Relaxed structures: I41md NbP(001) on I4/mmm SnF4(001)

8 cells of NbP(001) on 5 of SnF4(001), with [110] along [120]; the film is strained by −3.6% and −3.6% in the plane and +3.4% along its normal. The learned potential PET-MAD placed the film on the substrate, for up to three pairs of terminations. DFT then relaxed up to 6 Å on each side of the interface, with the rest of the substrate held and the rest of the film rigid, and the same atoms of each slab alone.

The interface (100 F, 40 Nb, 40 P and 25 Sn atoms), relaxed in r2SCAN+rVV10:
205
Lattice="4.0647 8.1294 0 -8.1294 4.0647 0 0 0 48" pbc="T T F"
F -4.076 4.065 7.041
F -0.011 4.065 7.041
F -4.076 8.13 7.041
F -0.011 8.13 7.041
F 4.053 8.13 7.041
F -0.002 2.03 8.903
F -6.101 4.061 8.904
Sn -4.068 4.061 8.918
F -2.037 4.061 8.904
Sn -0.004 4.061 8.918
F 2.028 4.061 8.904
F -4.066 6.095 8.903
F -0.002 6.095 8.903
Sn -4.068 8.126 8.918
F -2.037 8.126 8.904
Sn -0.004 8.126 8.918
F 2.028 8.126 8.904
Sn 4.061 8.126 8.918
F -4.066 10.159 8.903
F -0.002 10.159 8.903
F -0.004 0.003 10.809
F -4.069 4.067 10.809
F -0.004 4.067 10.809
F -4.069 8.132 10.809
F -0.004 8.132 10.809
F -2.034 2.034 10.941
F -6.099 6.099 10.941
F -2.034 6.099 10.941
F 2.03 6.099 10.941
F -2.034 10.163 10.941
F -4.065 2.032 12.833
Sn -2.032 2.032 12.833
F 0 2.032 12.833
F -6.097 4.065 12.833
F -2.032 4.065 12.833
F 2.032 4.065 12.833
Sn -6.097 6.097 12.833
F -4.065 6.097 12.833
Sn -2.032 6.097 12.833
F 0 6.097 12.833
Sn 2.032 6.097 12.833
F -2.032 8.129 12.833
F 2.032 8.129 12.833
F -4.065 10.162 12.833
Sn -2.032 10.162 12.833
F 0 0 14.736
F -2.032 2.032 14.733
F -4.065 4.065 14.736
F 0 4.065 14.736
F -6.097 6.097 14.733
F -2.032 6.097 14.733
F 2.032 6.097 14.733
F -4.065 8.129 14.736
F 0 8.129 14.736
F -2.032 10.162 14.733
Sn 0 0 16.636
F -4.065 2.032 16.636
F 0 2.032 16.636
F -6.097 4.065 16.636
Sn -4.065 4.065 16.636
F -2.032 4.065 16.636
Sn 0 4.065 16.636
F 2.032 4.065 16.636
F -4.065 6.097 16.636
F 0 6.097 16.636
Sn -4.065 8.129 16.636
F -2.032 8.129 16.636
Sn 0 8.129 16.636
F 2.032 8.129 16.636
F -4.065 10.162 16.636
F 0 0 18.536
F -2.032 2.032 18.539
F -4.065 4.065 18.536
F 0 4.065 18.536
F -6.097 6.097 18.539
F -2.032 6.097 18.539
F 2.032 6.097 18.539
F -4.065 8.129 18.536
F 0 8.129 18.536
F -2.032 10.162 18.539
F -4.065 2.032 20.439
Sn -2.032 2.032 20.439
F 0 2.032 20.439
F -6.097 4.065 20.439
F -2.032 4.065 20.439
F 2.032 4.065 20.439
Sn -6.097 6.097 20.439
F -4.065 6.097 20.439
Sn -2.032 6.097 20.439
F 0 6.097 20.439
Sn 2.032 6.097 20.439
F -2.032 8.129 20.439
F 2.032 8.129 20.439
F -4.065 10.162 20.439
Sn -2.032 10.162 20.439
F -3.924 4.082 22.241
F 0.049 4.082 22.202
F -1.972 1.962 22.364
F -6.112 6.108 22.352
F -2.055 6.287 22.375
F 1.798 6.291 22.421
F -1.841 10.044 22.36
F -4.046 11.519 22.681
F 0.131 8.195 23.441
F -3.332 8.515 23.864
Sn 0.22 3.267 23.983
Sn -3.786 3.429 24.104
Sn -3.105 10.686 24.236
F -1.76 4.014 24.253
Sn 1.459 7.174 24.38
F 0.35 5.543 24.518
F -3.928 5.574 24.55
Sn -2.258 6.836 24.582
F 2.965 5.946 24.704
F 2.716 8.581 24.805
F 0.566 7.807 26.176
F -2.652 2.338 26.738
F -3.039 7.567 26.831
F 0.154 3.545 26.897
F -4.777 3.976 26.867
F -2.03 4.927 26.875
F 1.545 5.71 26.851
F -5.614 6.712 26.866
F -1.671 9.705 26.901
F -3.977 10.898 26.871
Nb -4.25 2.328 28.239
Nb 0.826 7.176 28.215
Nb -1.432 3.262 28.252
Nb 1.8 4.164 28.265
Nb -3.306 9.27 28.277
Nb -5.35 5.281 28.366
Nb -2.326 6.283 28.395
Nb 3.8 8.211 28.382
P 0.673 2.163 29.346
P -1.182 8.306 29.311
P 1.749 9.268 29.305
P -6.358 3.225 29.385
P -3.337 4.268 29.448
P -0.256 5.268 29.36
P 2.793 6.218 29.395
P -4.334 7.3 29.426
Nb -2.804 2.692 31.273
Nb 0.252 3.725 31.264
Nb -6.872 4.748 31.268
Nb -3.825 5.767 31.327
Nb -0.771 6.782 31.251
Nb 2.283 7.792 31.262
Nb -4.839 8.806 31.318
Nb -1.781 9.81 31.255
P -0.778 1.698 32.307
P -4.835 3.711 32.314
P -1.778 4.732 32.309
P 1.253 5.769 32.314
P -5.868 6.775 32.324
P -2.789 7.798 32.318
P 0.251 8.803 32.307
P -3.812 10.843 32.315
Nb -2.294 1.184 34.257
Nb 0.754 2.2 34.257
Nb -6.359 3.216 34.257
Nb -3.31 4.232 34.257
Nb -0.262 5.248 34.257
Nb 2.787 6.265 34.257
Nb -4.327 7.281 34.257
Nb -1.278 8.297 34.257
P -0.261 0.169 35.267
P -4.326 2.201 35.267
P -1.277 3.217 35.267
P 1.771 4.234 35.267
P -5.342 5.25 35.267
P -2.293 6.266 35.267
P 0.755 7.282 35.267
P -3.31 9.315 35.267
Nb -0.768 1.691 37.183
Nb -4.833 3.724 37.183
Nb -1.784 4.74 37.183
Nb 1.264 5.756 37.183
Nb -5.849 6.772 37.183
Nb -2.801 7.788 37.183
Nb 0.248 8.805 37.183
Nb -3.817 10.837 37.183
P -2.8 2.706 38.211
P 0.248 3.723 38.211
P -6.865 4.739 38.211
P -3.817 5.755 38.211
P -0.768 6.771 38.211
P 2.28 7.787 38.211
P -4.833 8.803 38.211
P -1.784 9.819 38.211
Nb -0.256 0.167 40.162
Nb -4.321 2.199 40.162
Nb -1.272 3.216 40.162
Nb 1.776 4.232 40.162
Nb -5.337 5.248 40.162
Nb -2.288 6.264 40.162
Nb 0.76 7.28 40.162
Nb -3.304 9.312 40.162
P -2.291 1.183 41.141
P 0.758 2.2 41.141
P -6.356 3.216 41.141
P -3.307 4.232 41.141
P -0.259 5.248 41.141
P 2.79 6.264 41.141
P -4.323 7.28 41.141
P -1.275 8.297 41.141

The strained slab of I41md NbP(001) alone (40 Nb and 40 P atoms), relaxed in r2SCAN+rVV10:
80
Lattice="4.0647 8.1294 0 -8.1294 4.0647 0 0 0 25.92" pbc="T T F"
Nb -1.175 2.955 6.566
Nb 1.874 3.971 6.566
Nb -5.239 4.987 6.566
Nb -2.191 6.004 6.566
Nb 0.858 7.02 6.566
Nb 3.906 8.036 6.566
Nb -3.207 9.052 6.566
Nb -0.158 10.068 6.566
P 0.858 1.939 7.487
P -3.207 3.971 7.487
P -0.158 4.987 7.487
P 2.89 6.004 7.487
P -4.223 7.02 7.487
P -1.175 8.036 7.487
P 1.874 9.052 7.487
P -2.191 11.085 7.487
Nb -2.699 2.447 9.408
Nb 0.35 3.463 9.408
Nb -6.763 4.479 9.408
Nb -3.715 5.496 9.408
Nb -0.666 6.512 9.408
Nb 2.382 7.528 9.408
Nb -4.731 8.544 9.408
Nb -1.683 9.56 9.408
P -0.667 1.431 10.446
P -4.731 3.463 10.446
P -1.683 4.479 10.446
P 1.366 5.496 10.446
P -5.747 6.512 10.446
P -2.699 7.528 10.446
P 0.35 8.544 10.446
P -3.715 10.576 10.446
Nb 0.858 1.939 12.382
Nb -3.207 3.971 12.382
Nb -0.158 4.987 12.382
Nb 2.89 6.003 12.382
Nb -4.223 7.02 12.382
Nb -1.174 8.036 12.382
Nb 1.874 9.052 12.382
Nb -2.191 11.084 12.382
P -1.174 2.956 13.393
P 1.875 3.972 13.393
P -5.238 4.989 13.393
P -2.19 6.005 13.393
P 0.859 7.021 13.393
P 3.907 8.037 13.393
P -3.206 9.053 13.393
P -0.158 10.069 13.393
Nb -0.665 1.43 15.308
Nb -4.729 3.462 15.308
Nb -1.681 4.479 15.308
Nb 1.368 5.495 15.308
Nb -5.745 6.511 15.308
Nb -2.697 7.527 15.308
Nb 0.352 8.543 15.308
Nb -3.713 10.576 15.308
P -2.697 2.445 16.337
P 0.352 3.461 16.337
P -6.762 4.477 16.337
P -3.713 5.494 16.337
P -0.665 6.51 16.337
P 2.384 7.526 16.337
P -4.729 8.542 16.337
P -1.681 9.558 16.337
Nb -1.168 2.954 18.288
Nb 1.88 3.97 18.288
Nb -5.233 4.987 18.288
Nb -2.185 6.003 18.288
Nb 0.864 7.019 18.288
Nb 3.912 8.035 18.288
Nb -3.201 9.051 18.288
Nb -0.152 10.067 18.288
P 0.861 1.938 19.266
P -3.204 3.971 19.266
P -0.155 4.987 19.266
P 2.894 6.003 19.266
P -4.22 7.019 19.266
P -1.171 8.035 19.266
P 1.877 9.052 19.266
P -2.187 11.084 19.266
